Relaxed structures: Pnma HfSi(210) on P63/mcm Ta5N6(10-10)

1 cell of HfSi(210) on 1 of Ta5N6(10-10), with [001] along [1-210]; the film is strained by +2.2% and −0.8% in the plane and +0.2% along its normal. The learned potential PET-MAD placed the film on the substrate, for up to three pairs of terminations. DFT then relaxed up to 6 Å on each side of the interface, with the rest of the substrate held and the rest of the film rigid, and the same atoms of each slab alone.

The interface (20 Hf, 36 N, 20 Si and 30 Ta atoms), relaxed in r2SCAN+rVV10:
106
Lattice="5.175 0 0 0 10.404 0 0 0 38.4" pbc="T T F"
N 0.755 1.296 6.82
N 0.753 3.904 6.824
N 4.422 6.496 6.827
N 4.42 9.104 6.828
Ta 4.464 2.599 6.866
Ta 0.707 7.8 6.872
Ta 0.002 0.002 8.054
Ta 5.173 5.198 8.058
N 3.481 1.267 8.21
Ta 1.764 2.6 8.186
N 3.478 3.93 8.211
N 1.696 6.47 8.212
Ta 3.412 7.803 8.189
N 1.696 9.133 8.214
Ta 2.588 0.004 9.725
N 0.917 1.269 9.704
N 0.918 3.928 9.702
Ta 2.589 5.204 9.723
N 4.258 6.473 9.705
N 4.256 9.13 9.702
Ta 4.379 2.598 9.791
Ta 0.797 7.801 9.793
N 3.441 1.254 11.22
Ta 1.708 2.6 11.223
N 3.442 3.945 11.217
N 1.736 6.459 11.218
Ta 3.468 7.803 11.225
N 1.734 9.145 11.217
Ta 2.587 0 12.714
N 0.881 1.263 12.746
Ta 4.337 2.601 12.671
N 0.881 3.939 12.746
Ta 2.587 5.202 12.714
N 4.294 6.465 12.746
Ta 0.838 7.803 12.671
N 4.294 9.141 12.746
Ta 0.001 0.003 14.238
N 3.475 1.252 14.176
N 3.479 3.948 14.176
Ta 5.174 5.206 14.238
N 1.7 6.454 14.175
N 1.696 9.15 14.176
Ta 1.756 2.6 14.25
Ta 3.419 7.802 14.25
N 0.841 1.272 15.706
Ta 4.297 2.607 15.686
N 0.867 3.924 15.691
N 4.335 6.474 15.707
Ta 0.878 7.809 15.686
N 4.309 9.126 15.691
N 3.484 1.316 17.205
Ta 1.793 2.602 17.18
N 3.531 3.9 17.204
Ta 0.065 5.192 17.188
N 1.692 6.518 17.206
Ta 3.383 7.804 17.18
N 1.644 9.102 17.204
Ta 5.111 10.395 17.189
Ta 2.48 0.067 18.495
Ta 2.696 5.269 18.495
N 0.827 1.194 18.714
N 0.983 3.975 18.651
N 4.349 6.396 18.714
N 4.193 9.177 18.651
Ta 4.493 2.609 18.75
Ta 0.683 7.811 18.75
Si 3.252 1.236 20.653
Hf 1.9 3.674 20.716
Si 1.925 6.438 20.653
Hf 3.278 8.876 20.716
Hf 0.683 0.643 21.088
Hf 4.494 5.845 21.088
Si 4.565 3.112 21.395
Si 0.612 8.314 21.395
Si 3.148 4.142 23.074
Si 2.03 9.344 23.075
Hf 3.254 1.392 23.26
Hf 1.923 6.594 23.26
Hf 0.646 3.489 23.778
Hf 4.531 8.691 23.779
Si 0.597 0.745 23.882
Si 4.581 5.946 23.882
Si 2.023 1.753 25.61
Si 3.155 6.954 25.61
Hf 3.227 4.211 25.768
Hf 1.951 9.418 25.769
Hf 4.538 1.093 26.291
Hf 0.64 6.299 26.291
Si 0.568 3.555 26.448
Si 4.612 8.757 26.448
Si 2.014 4.53 28.118
Si 3.164 9.731 28.117
Hf 1.925 1.79 28.314
Hf 3.251 6.99 28.316
Hf 4.523 3.867 28.837
Hf 0.654 9.069 28.837
Si 4.556 1.123 28.96
Si 0.622 6.325 28.959
Hf 1.964 4.541 30.755
Hf 3.219 9.74 30.755
Si 3.203 2.102 30.875
Si 1.975 7.306 30.881
Hf 0.66 1.413 31.228
Hf 4.516 6.615 31.228
Si 4.634 3.934 31.623
Si 0.549 9.134 31.626

The slab of P63/mcm Ta5N6(10-10) alone (36 N and 30 Ta atoms), relaxed in r2SCAN+rVV10:
66
Lattice="5.175 0 0 0 10.404 0 0 0 25.6" pbc="T T F"
N 0.755 1.296 6.865
Ta 4.464 2.599 6.911
N 0.753 3.904 6.87
N 4.422 6.496 6.872
Ta 0.707 7.8 6.917
N 4.42 9.104 6.873
Ta 0.002 0.002 8.099
Ta 5.173 5.198 8.103
Ta 1.764 2.6 8.231
Ta 3.412 7.803 8.234
N 3.481 1.267 8.255
N 3.478 3.93 8.256
N 1.696 6.47 8.257
N 1.696 9.133 8.259
N 0.917 1.269 9.749
N 0.918 3.928 9.747
N 4.258 6.473 9.75
N 4.256 9.13 9.747
Ta 2.588 0.004 9.77
Ta 4.379 2.598 9.836
Ta 2.589 5.204 9.768
Ta 0.797 7.801 9.838
N 3.441 1.254 11.265
Ta 1.708 2.6 11.269
N 3.442 3.945 11.262
N 1.736 6.459 11.264
Ta 3.468 7.803 11.27
N 1.734 9.145 11.263
Ta 4.337 2.601 12.716
Ta 0.838 7.803 12.716
Ta 2.587 0 12.759
N 0.881 1.263 12.791
N 0.881 3.939 12.791
Ta 2.587 5.202 12.759
N 4.294 6.465 12.791
N 4.294 9.141 12.791
N 3.473 1.253 14.216
N 3.472 3.949 14.216
N 1.702 6.454 14.216
N 1.702 9.151 14.216
Ta 0 0 14.294
Ta 1.75 2.601 14.292
Ta 0 5.202 14.294
Ta 3.424 7.803 14.292
N 0.841 1.259 15.749
Ta 4.277 2.601 15.719
N 0.841 3.943 15.749
N 4.334 6.46 15.749
Ta 0.898 7.803 15.719
N 4.334 9.145 15.749
N 3.453 1.26 17.244
Ta 1.799 2.602 17.232
N 3.453 3.943 17.244
N 1.722 6.461 17.242
Ta 3.375 7.804 17.233
N 1.722 9.145 17.243
Ta 0 0 17.32
Ta 5.174 5.203 17.32
Ta 2.588 0 18.634
Ta 4.588 2.601 18.638
Ta 2.587 5.204 18.634
Ta 0.588 7.802 18.637
N 0.941 1.228 18.78
N 0.941 3.975 18.78
N 4.233 6.43 18.781
N 4.234 9.177 18.781

The strained slab of Pnma HfSi(210) alone (20 Hf and 20 Si atoms), relaxed in r2SCAN+rVV10:
40
Lattice="5.175 0 0 0 10.404 0 0 0 25.6" pbc="T T F"
Si 3.12 1.199 7.203
Si 2.065 6.401 7.203
Hf 1.939 3.723 7.599
Hf 3.246 8.925 7.599
Si 4.571 3.034 7.927
Si 0.614 8.236 7.927
Hf 0.626 0.58 8.073
Hf 4.559 5.782 8.073
Si 3.217 4.038 9.856
Si 1.968 9.24 9.856
Hf 3.235 1.297 9.996
Hf 1.95 6.5 9.996
Hf 0.664 3.397 10.51
Hf 4.521 8.598 10.51
Si 0.57 0.655 10.708
Si 4.615 5.856 10.708
Si 2.027 1.661 12.381
Si 3.158 6.863 12.38
Hf 3.231 4.119 12.539
Hf 1.955 9.326 12.539
Hf 4.541 1.002 13.062
Hf 0.644 6.207 13.062
Si 0.571 3.463 13.219
Si 4.615 8.665 13.219
Si 2.018 4.438 14.888
Si 3.168 9.64 14.888
Hf 1.929 1.698 15.084
Hf 3.254 6.899 15.087
Hf 4.526 3.775 15.608
Hf 0.657 8.978 15.608
Si 4.56 1.031 15.73
Si 0.625 6.233 15.73
Hf 1.967 4.449 17.526
Hf 3.222 9.648 17.526
Si 3.207 2.01 17.646
Si 1.978 7.214 17.651
Hf 0.663 1.322 17.998
Hf 4.52 6.523 17.999
Si 4.637 3.842 18.394
Si 0.552 9.042 18.397

The interface (20 Hf, 36 N, 20 Si and 30 Ta atoms), relaxed in r2SCAN+rVV10:
106
Lattice="5.175 0 0 0 10.404 0 0 0 38.4" pbc="T T F"
N 3.532 1.222 6.898
N 3.536 3.979 6.896
N 1.65 6.424 6.901
N 1.645 9.18 6.899
Ta 2.013 2.604 6.998
Ta 3.166 7.8 7.001
Ta 0.002 0.001 7.068
Ta 0.005 5.198 7.06
N 0.881 1.255 8.365
Ta 4.394 2.602 8.4
N 0.877 3.95 8.374
Ta 2.592 5.195 8.379
N 4.299 6.455 8.365
Ta 0.782 7.803 8.4
N 4.298 9.146 8.369
Ta 2.593 10.402 8.382
N 3.427 1.274 9.908
Ta 1.699 2.6 9.913
N 3.428 3.926 9.909
N 1.753 6.478 9.909
Ta 3.479 7.8 9.917
N 1.751 9.126 9.909
Ta 4.342 2.6 11.342
Ta 0.834 7.804 11.343
Ta 2.588 0.001 11.375
N 0.884 1.262 11.414
N 0.882 3.938 11.414
Ta 2.583 5.202 11.376
N 4.293 6.462 11.418
N 4.293 9.142 11.415
N 3.469 1.263 12.848
N 3.469 3.939 12.848
N 1.706 6.465 12.848
N 1.706 9.141 12.848
Ta 0 0 12.88
Ta 1.75 2.601 12.923
Ta 0 5.202 12.88
Ta 3.425 7.803 12.923
N 0.821 1.246 14.37
Ta 4.281 2.598 14.372
N 0.825 3.952 14.366
N 4.354 6.447 14.37
Ta 0.894 7.8 14.372
N 4.35 9.154 14.366
Ta 1.78 2.6 15.806
Ta 3.396 7.802 15.806
N 3.498 1.268 15.909
N 3.505 3.917 15.895
Ta 0.004 5.19 15.925
N 1.678 6.47 15.909
N 1.671 9.12 15.895
Ta 5.171 10.392 15.925
N 0.907 1.262 17.315
N 0.907 3.947 17.324
N 4.268 6.464 17.315
N 4.269 9.149 17.324
Ta 4.393 2.594 17.422
Ta 0.783 7.796 17.422
Ta 2.592 5.19 17.461
Ta 2.584 10.392 17.461
N 3.382 1.224 18.79
Ta 1.818 2.632 18.8
N 3.482 3.97 18.777
N 1.793 6.426 18.79
Ta 3.358 7.834 18.8
N 1.694 9.172 18.777
Si 0.564 1.233 20.55
Hf 4.487 3.701 20.595
Si 4.612 6.435 20.55
Hf 0.689 8.903 20.595
Hf 3.2 0.639 20.926
Hf 1.976 5.841 20.926
Si 1.962 3.083 21.378
Si 3.214 8.285 21.378
Si 0.559 4.192 23.026
Si 4.618 9.394 23.026
Hf 0.648 1.445 23.21
Hf 4.528 6.647 23.21
Hf 3.232 3.541 23.724
Hf 1.944 8.743 23.724
Si 3.174 0.798 23.81
Si 2.002 6 23.81
Si 4.61 1.815 25.56
Si 0.566 7.016 25.56
Hf 0.639 4.273 25.718
Hf 4.538 9.48 25.719
Hf 1.949 1.155 26.242
Hf 3.227 6.361 26.242
Si 3.154 3.617 26.398
Si 2.023 8.819 26.398
Si 4.601 4.592 28.068
Si 0.576 9.793 28.067
Hf 4.512 1.852 28.264
Hf 0.662 7.052 28.266
Hf 1.935 3.929 28.788
Hf 3.24 9.131 28.787
Si 1.968 1.185 28.91
Si 3.208 6.387 28.91
Hf 4.551 4.603 30.706
Hf 0.63 9.801 30.706
Si 0.615 2.163 30.825
Si 4.561 7.367 30.831
Hf 3.246 1.475 31.178
Hf 1.928 6.677 31.179
Si 2.046 3.996 31.574
Si 3.136 9.195 31.576

The slab of P63/mcm Ta5N6(10-10) alone (36 N and 30 Ta atoms), relaxed in r2SCAN+rVV10:
66
Lattice="5.175 0 0 0 10.404 0 0 0 25.6" pbc="T T F"
N 3.532 1.222 6.865
N 3.536 3.979 6.863
N 1.65 6.424 6.868
N 1.645 9.18 6.866
Ta 0.002 0.001 7.035
Ta 2.013 2.604 6.965
Ta 0.005 5.198 7.027
Ta 3.166 7.8 6.968
N 0.881 1.255 8.331
N 0.877 3.95 8.341
Ta 2.592 5.195 8.346
N 4.299 6.455 8.332
N 4.298 9.146 8.336
Ta 2.593 10.402 8.348
Ta 4.394 2.602 8.366
Ta 0.782 7.803 8.367
N 3.427 1.274 9.875
Ta 1.699 2.6 9.88
N 3.428 3.926 9.876
N 1.753 6.478 9.876
Ta 3.479 7.8 9.884
N 1.751 9.126 9.876
Ta 2.588 0.001 11.342
Ta 4.342 2.6 11.309
Ta 2.583 5.202 11.343
Ta 0.834 7.804 11.309
N 0.884 1.262 11.381
N 0.882 3.938 11.38
N 4.293 6.462 11.385
N 4.293 9.142 11.382
Ta 0 0 12.847
N 3.469 1.263 12.815
N 3.469 3.939 12.815
Ta 0 5.202 12.847
N 1.706 6.465 12.815
N 1.706 9.141 12.815
Ta 1.75 2.601 12.889
Ta 3.425 7.803 12.889
N 0.826 1.248 14.336
Ta 4.281 2.601 14.341
N 0.826 3.954 14.337
N 4.349 6.45 14.336
Ta 0.894 7.803 14.341
N 4.349 9.156 14.336
Ta 1.77 2.601 15.782
Ta 3.406 7.803 15.781
Ta 0 0 15.898
N 3.497 1.28 15.862
N 3.497 3.922 15.862
Ta 0 5.202 15.898
N 1.678 6.482 15.862
N 1.678 9.124 15.862
N 0.885 1.243 17.304
N 0.885 3.959 17.304
N 4.291 6.445 17.304
N 4.291 9.161 17.304
Ta 4.367 2.601 17.385
Ta 0.809 7.803 17.385
Ta 2.588 0 17.473
Ta 2.588 5.201 17.473
N 3.353 1.294 18.726
Ta 1.875 2.601 18.674
N 3.353 3.907 18.726
N 1.823 6.496 18.726
Ta 3.3 7.803 18.674
N 1.823 9.109 18.726

The interface (20 Hf, 36 N, 20 Si and 30 Ta atoms), relaxed in r2SCAN+rVV10:
106
Lattice="5.175 0 0 0 10.404 0 0 0 40.32" pbc="T T F"
N 0.916 3.616 7.391
N 4.46 6.543 7.395
Ta 0.77 7.78 7.497
Ta 0.068 4.936 8.427
Ta 1.974 2.66 8.732
N 1.752 9.134 8.723
N 3.521 1.212 8.76
N 1.685 6.419 8.751
Ta 3.436 7.754 8.791
N 3.523 3.985 8.896
Ta 5.083 10.299 8.881
N 0.9 1.29 10.116
N 0.954 3.916 10.147
Ta 2.525 10.389 10.194
Ta 4.375 2.572 10.319
Ta 2.63 5.287 10.276
N 4.285 6.474 10.271
N 4.3 9.145 10.273
Ta 0.823 7.768 10.355
N 3.407 1.244 11.762
Ta 1.705 2.599 11.752
N 3.424 3.941 11.76
N 1.722 6.466 11.793
Ta 3.478 7.809 11.788
N 1.746 9.142 11.775
Ta 4.337 2.601 13.213
Ta 0.838 7.803 13.213
Ta 2.587 0 13.256
N 0.881 1.263 13.288
N 0.881 3.939 13.288
Ta 2.587 5.202 13.256
N 4.294 6.465 13.288
N 4.294 9.141 13.288
N 3.469 1.263 14.718
N 3.469 3.939 14.718
N 1.706 6.465 14.718
N 1.706 9.141 14.718
Ta 0 0 14.75
Ta 1.75 2.601 14.793
Ta 0 5.202 14.75
Ta 3.425 7.803 14.793
N 0.813 1.244 16.236
Ta 4.273 2.604 16.233
N 0.814 3.953 16.227
N 4.359 6.458 16.241
Ta 0.908 7.796 16.245
N 4.352 9.145 16.245
Ta 1.758 2.604 17.65
Ta 3.415 7.796 17.701
N 3.488 1.264 17.755
N 3.477 3.956 17.784
Ta 5.171 5.209 17.813
N 1.706 6.461 17.793
N 1.697 9.111 17.773
Ta 5.158 10.371 17.796
N 0.873 3.952 19.137
N 0.885 1.253 19.159
Ta 4.337 2.594 19.238
N 4.332 6.46 19.216
N 4.27 9.124 19.242
Ta 2.57 0.002 19.308
Ta 0.854 7.777 19.281
Ta 2.587 5.228 19.358
Ta 1.751 2.681 20.555
N 3.34 1.244 20.705
N 1.815 9.103 20.651
Hf 3.446 7.724 20.861
Si 3.298 4.647 21.855
Si 4.636 9.795 22.137
Hf 4.549 2.118 22.273
Hf 2.06 0.054 22.395
Hf 0.695 5.229 22.666
Si 0.653 7.883 22.655
Si 1.896 2.835 23.019
Si 4.429 6.973 24.41
Si 3.349 1.767 24.583
Hf 3.267 4.536 24.67
Hf 4.574 9.703 24.751
Hf 1.935 7.624 25.182
Hf 0.668 2.405 25.298
Si 1.921 10.334 25.306
Si 0.731 5.178 25.355
Si 4.462 4.137 27.066
Si 3.331 9.339 27.066
Hf 3.259 1.674 27.225
Hf 4.535 6.881 27.224
Hf 1.948 4.793 27.747
Hf 0.671 9.998 27.747
Si 0.745 2.335 27.904
Si 1.876 7.536 27.904
Si 4.472 1.36 29.573
Si 3.322 6.562 29.573
Hf 4.558 4.101 29.772
Hf 3.233 9.302 29.77
Hf 1.962 2.022 30.293
Hf 0.656 7.225 30.293
Si 1.929 4.767 30.415
Si 0.689 9.969 30.415
Hf 4.526 1.352 32.211
Hf 3.272 6.551 32.211
Si 3.283 3.786 32.337
Si 4.511 8.99 32.331
Hf 0.649 4.477 32.684
Hf 1.968 9.678 32.684
Si 1.857 1.958 33.082
Si 0.767 7.158 33.079

The slab of P63/mcm Ta5N6(10-10) alone (36 N and 30 Ta atoms), relaxed in r2SCAN+rVV10:
66
Lattice="5.175 0 0 0 10.404 0 0 0 26.88" pbc="T T F"
N 0.916 3.616 6.829
N 4.46 6.543 6.833
Ta 0.77 7.78 6.936
Ta 0.068 4.936 7.865
N 3.521 1.212 8.198
Ta 1.974 2.66 8.17
N 1.685 6.419 8.19
Ta 3.436 7.754 8.229
N 1.752 9.134 8.161
N 3.523 3.985 8.334
Ta 5.083 10.299 8.319
N 0.9 1.29 9.554
N 0.954 3.916 9.586
Ta 2.525 10.389 9.633
Ta 2.63 5.287 9.714
N 4.285 6.474 9.709
N 4.3 9.145 9.711
Ta 4.375 2.572 9.758
Ta 0.823 7.768 9.794
N 3.407 1.244 11.2
Ta 1.705 2.599 11.19
N 3.424 3.941 11.198
N 1.722 6.466 11.232
Ta 3.478 7.809 11.226
N 1.746 9.142 11.214
Ta 2.587 0 12.694
N 0.881 1.263 12.726
Ta 4.337 2.601 12.652
N 0.881 3.939 12.726
Ta 2.587 5.202 12.694
N 4.294 6.465 12.726
Ta 0.838 7.803 12.652
N 4.294 9.141 12.726
Ta 0 0 14.188
N 3.469 1.263 14.156
Ta 1.75 2.601 14.231
N 3.469 3.939 14.156
Ta 0 5.202 14.188
N 1.706 6.465 14.156
Ta 3.425 7.803 14.231
N 1.706 9.141 14.156
N 0.846 1.253 15.654
Ta 4.284 2.605 15.662
N 0.821 3.954 15.677
N 4.356 6.446 15.685
Ta 0.888 7.804 15.68
N 4.356 9.155 15.68
Ta 1.762 2.577 17.107
Ta 3.38 7.794 17.103
Ta 5.169 0.089 17.221
N 3.486 1.262 17.191
N 3.491 3.909 17.178
Ta 0.055 5.237 17.296
N 1.732 6.504 17.294
N 1.644 9.116 17.27
N 4.237 9.18 18.505
Ta 2.708 5.12 18.576
N 0.942 1.228 18.667
Ta 4.314 2.555 18.681
N 0.872 3.933 18.656
N 4.195 6.473 18.725
Ta 0.643 7.845 18.724
Ta 2.534 10.136 19.022
Ta 1.852 2.586 19.95
N 1.704 8.791 20.041
N 3.32 1.312 20.069
